Relaxed structures: I4/mmm Ca4P2O(001) on I41/amd HfSiO4(110)

4 cells of Ca4P2O(001) on 3 of HfSiO4(110), with [100] along [1-10]; the film is strained by +3.4% and −0.2% in the plane and −0.6% along its normal. The learned potential PET-MAD placed the film on the substrate, for up to three pairs of terminations. DFT then relaxed up to 6 Å on each side of the interface, with the rest of the substrate held and the rest of the film rigid, and the same atoms of each slab alone.

The interface (48 Ca, 24 Hf, 108 O, 24 P and 24 Si atoms), relaxed in r2SCAN+rVV10:
228
Lattice="-7.7998 5.0152 0 -0.9373 -10.0304 0 0 0 53.76" pbc="T T F"
O -2.282 -8.952 6.847
O -1.862 -6.105 6.832
O -4.569 -3.937 6.847
O -4.15 -1.09 6.832
O -6.857 1.078 6.847
O -6.438 3.926 6.832
Si -2.08 -7.524 7.629
Si -4.368 -2.509 7.629
Si -6.655 2.507 7.629
Hf -5.983 -5.017 7.89
Hf -0.47 -5.017 7.89
Hf -2.758 -0.002 7.89
O -3.43 -7.818 8.581
O -0.745 -7.216 8.599
O -5.717 -2.802 8.581
O -3.033 -2.201 8.599
O -8.005 2.213 8.581
O -5.32 2.815 8.599
O -4.552 -5.437 9.285
O -7.42 -4.588 9.275
O -1.907 -4.588 9.275
O -6.839 -0.422 9.285
O -1.327 -0.422 9.285
O -4.195 0.427 9.275
Si -3.226 -5.014 10.13
Hf -7.125 -2.506 10.097
Hf -1.613 -2.506 10.097
Si -5.513 0.001 10.13
Si -0.001 0.001 10.13
Hf -3.9 2.509 10.097
O -1.069 -8.669 10.986
O -3.089 -6.378 10.981
O -3.356 -3.654 10.986
O -5.377 -1.362 10.981
O -5.644 1.361 10.986
O -7.664 3.653 10.981
O -5.844 -6.38 11.577
O -6.117 -3.652 11.574
O -0.605 -3.652 11.574
O -8.132 -1.365 11.577
O -2.619 -1.365 11.577
O -2.892 1.363 11.574
Hf -2.081 -7.523 12.439
Si -5.981 -5.015 12.439
Si -0.469 -5.015 12.439
Hf -4.369 -2.508 12.439
Si -2.756 0 12.439
Hf -6.656 2.508 12.439
O -7.285 -5.457 13.297
O -1.773 -5.457 13.297
O -4.677 -4.574 13.297
O -4.06 -0.442 13.297
O -6.964 0.442 13.297
O -1.452 0.442 13.297
O -3.533 -7.081 13.899
O -8.429 -2.949 13.899
O -2.916 -2.949 13.899
O -5.821 -2.066 13.899
O -0.308 -2.066 13.899
O -5.204 2.066 13.899
Hf -3.225 -5.015 14.757
Si -7.125 -2.508 14.757
Si -1.612 -2.508 14.757
Hf -5.512 0 14.757
Hf 0 0 14.757
Si -3.9 2.508 14.757
O -4.976 -6.153 15.615
O -6.985 -3.877 15.615
O -1.473 -3.877 15.615
O -7.264 -1.138 15.615
O -1.752 -1.138 15.615
O -3.761 1.138 15.615
O -1.942 -8.893 16.218
O -2.22 -6.153 16.218
O -4.229 -3.877 16.218
O -4.508 -1.138 16.218
O -6.517 1.138 16.218
O -6.795 3.877 16.218
Si -2.081 -7.523 17.076
Hf -5.981 -5.015 17.076
Hf -0.469 -5.015 17.076
Si -4.369 -2.508 17.076
Hf -2.756 0 17.076
Si -6.656 2.508 17.076
O -3.385 -7.965 17.934
O -0.777 -7.081 17.934
O -5.673 -2.949 17.934
O -3.064 -2.066 17.934
O -7.96 2.066 17.934
O -5.352 2.949 17.934
O -4.529 -5.457 18.536
O -7.433 -4.574 18.536
O -1.921 -4.574 18.536
O -6.816 -0.442 18.536
O -1.304 -0.442 18.536
O -4.208 0.442 18.536
Si -3.225 -5.015 19.394
Hf -7.125 -2.508 19.394
Hf -1.612 -2.508 19.394
Si -5.512 0 19.394
Si 0 0 19.394
Hf -3.9 2.508 19.394
O -1.077 -8.653 20.241
O -3.073 -6.386 20.235
O -5.663 1.371 20.234
O -7.66 3.638 20.241
O -3.36 -3.653 20.272
O -5.378 -1.362 20.272
O -5.771 -6.397 20.865
O -0.602 -3.659 20.877
O -6.114 -3.642 20.882
O -8.134 -1.356 20.877
O -2.623 -1.373 20.882
O -2.967 1.382 20.866
Hf -2.084 -7.473 21.704
Si -5.926 -5.025 21.704
Si -2.811 0.01 21.704
Hf -6.653 2.459 21.703
Si -0.468 -5.015 21.767
Hf -4.369 -2.508 21.776
O -7.283 -5.517 22.455
O -1.453 0.502 22.454
O -1.792 -5.429 22.603
O -4.646 -4.55 22.586
O -4.09 -0.465 22.586
O -6.943 0.414 22.602
O -3.474 -7.037 23.212
O -8.465 -2.889 23.198
O -0.272 -2.126 23.198
O -5.263 2.024 23.214
O -2.999 -2.858 23.378
O -5.738 -2.158 23.381
Hf 0 0 23.746
Si -4.837 -7.522 24.007
Hf -3.239 -5.013 24.105
Hf -5.496 -0.001 24.105
Si -7.154 -2.553 24.176
Si -1.584 -2.461 24.174
O -5.117 -6.104 24.705
O -3.617 1.091 24.702
O -7.187 -4.106 24.764
O -1.556 -0.909 24.76
O -1.498 -3.921 24.878
O -7.238 -1.091 24.877
Ca -6.398 -5.611 26.533
Ca -2.334 0.598 26.528
Ca -8.264 0.005 26.653
P -3.445 -5.411 27.016
P -5.28 0.396 27.015
Ca -4.362 -2.507 27.108
P -7.39 -3.099 27.565
P -1.321 -1.909 27.563
Ca -1.625 -6.941 29.238
Ca -7.091 1.93 29.239
Ca -4.827 -7.519 29.299
Ca -8.727 -5.011 29.295
O -6.726 -6.276 29.375
Ca -2.381 -3.798 29.439
O -4.358 -2.505 29.434
Ca -6.336 -1.211 29.439
O -1.991 1.267 29.378
O -8.259 0.003 29.468
Ca -5.641 -4.343 29.553
Ca -3.075 -0.667 29.553
P -3.617 -5.639 31.395
P -7.517 -3.132 31.395
P -1.199 -1.878 31.395
P -5.099 0.63 31.395
Ca -2.878 -8.773 31.957
Ca -6.778 -6.266 31.957
Ca -4.36 -2.504 31.957
Ca -8.26 0.003 31.957
Ca -3.619 -5.638 34.251
Ca -7.519 -3.13 34.251
Ca -1.201 -1.877 34.251
Ca -5.1 0.631 34.251
P -2.879 -8.775 34.813
P -6.779 -6.267 34.813
P -4.361 -2.506 34.813
P -8.261 0.002 34.813
Ca -4.828 -7.519 36.834
Ca -1.669 -6.892 36.836
O -3.619 -5.638 36.834
Ca -8.728 -5.012 36.834
Ca -5.569 -4.385 36.836
Ca -2.41 -3.758 36.834
O -7.519 -3.13 36.834
O -1.201 -1.876 36.834
Ca -6.31 -1.25 36.834
Ca -3.151 -0.623 36.836
O -5.101 0.631 36.834
Ca -7.051 1.884 36.836
P -2.877 -8.774 38.857
P -6.777 -6.266 38.857
P -4.358 -2.505 38.857
P -8.258 0.003 38.857
Ca -3.619 -5.639 39.419
Ca -7.519 -3.131 39.419
Ca -1.2 -1.877 39.419
Ca -5.1 0.63 39.419
Ca -2.878 -8.773 41.714
Ca -6.778 -6.265 41.714
Ca -4.36 -2.504 41.714
Ca -8.26 0.004 41.714
P -3.62 -5.64 42.276
P -7.52 -3.133 42.276
P -1.201 -1.879 42.276
P -5.101 0.629 42.276
Ca -4.83 -7.523 44.321
Ca -1.669 -6.896 44.305
Ca -8.73 -5.015 44.321
Ca -5.569 -4.389 44.305
Ca -2.412 -3.761 44.321
Ca -6.312 -1.254 44.321
Ca -3.15 -0.627 44.305
Ca -7.05 1.88 44.305
O -2.879 -8.774 44.356
O -6.779 -6.267 44.356
O -4.36 -2.505 44.356
O -8.26 0.002 44.356
P -3.621 -5.645 46.352
P -7.521 -3.137 46.352
P -1.202 -1.883 46.352
P -5.102 0.625 46.352
Ca -2.879 -8.765 46.795
Ca -6.779 -6.258 46.795
Ca -4.36 -2.496 46.795
Ca -8.26 0.011 46.795

The strained slab of I4/mmm Ca4P2O(001) alone (48 Ca, 12 O and 24 P atoms), relaxed in r2SCAN+rVV10:
84
Lattice="-7.7998 5.0152 0 -0.9373 -10.0304 0 0 0 33.6" pbc="T T F"
Ca -2.857 -8.77 6.861
Ca -6.785 -6.244 6.86
Ca -4.348 -2.492 6.861
Ca -8.257 0.013 6.861
P -3.602 -5.631 7.296
P -7.51 -3.133 7.295
P -1.186 -1.87 7.295
P -5.088 0.629 7.296
O -2.867 -8.768 9.277
Ca -4.817 -7.513 9.31
Ca -1.66 -6.886 9.337
O -6.767 -6.26 9.274
Ca -8.719 -5.008 9.327
Ca -5.554 -4.381 9.334
Ca -2.397 -3.749 9.32
O -4.349 -2.498 9.275
Ca -6.301 -1.248 9.317
Ca -3.144 -0.615 9.336
O -8.248 0.009 9.276
Ca -7.033 1.886 9.333
P -3.607 -5.633 11.363
P -7.507 -3.126 11.363
P -1.189 -1.872 11.363
P -5.089 0.636 11.363
Ca -2.868 -8.767 11.925
Ca -6.768 -6.26 11.925
Ca -4.35 -2.498 11.925
Ca -8.25 0.009 11.925
Ca -3.609 -5.632 14.219
Ca -7.509 -3.125 14.219
Ca -1.191 -1.871 14.219
Ca -5.09 0.637 14.219
P -2.869 -8.769 14.781
P -6.769 -6.261 14.781
P -4.351 -2.5 14.781
P -8.251 0.008 14.781
Ca -4.818 -7.513 16.802
Ca -1.659 -6.887 16.804
O -3.609 -5.632 16.802
Ca -8.718 -5.006 16.802
Ca -5.559 -4.379 16.804
Ca -2.4 -3.752 16.802
O -7.509 -3.124 16.802
O -1.191 -1.87 16.802
Ca -6.3 -1.244 16.802
Ca -3.141 -0.617 16.804
O -5.091 0.637 16.802
Ca -7.04 1.89 16.804
P -2.867 -8.768 18.825
P -6.767 -6.26 18.825
P -4.348 -2.499 18.825
P -8.248 0.009 18.825
Ca -3.609 -5.633 19.387
Ca -7.509 -3.125 19.387
Ca -1.191 -1.872 19.387
Ca -5.09 0.636 19.387
Ca -2.869 -8.767 21.681
Ca -6.768 -6.259 21.681
Ca -4.35 -2.498 21.681
Ca -8.25 0.01 21.681
P -3.61 -5.635 22.244
P -7.51 -3.127 22.244
P -1.191 -1.873 22.244
P -5.091 0.635 22.244
O -2.869 -8.769 24.324
Ca -4.82 -7.517 24.289
Ca -1.659 -6.891 24.273
O -6.769 -6.261 24.324
Ca -8.72 -5.009 24.289
Ca -5.559 -4.383 24.273
Ca -2.402 -3.755 24.289
O -4.35 -2.499 24.324
Ca -6.302 -1.248 24.289
Ca -3.14 -0.622 24.273
O -8.25 0.008 24.324
Ca -7.04 1.886 24.273
P -3.611 -5.639 26.32
P -7.511 -3.131 26.32
P -1.192 -1.877 26.32
P -5.092 0.63 26.32
Ca -2.869 -8.759 26.763
Ca -6.769 -6.252 26.763
Ca -4.35 -2.49 26.763
Ca -8.25 0.017 26.763
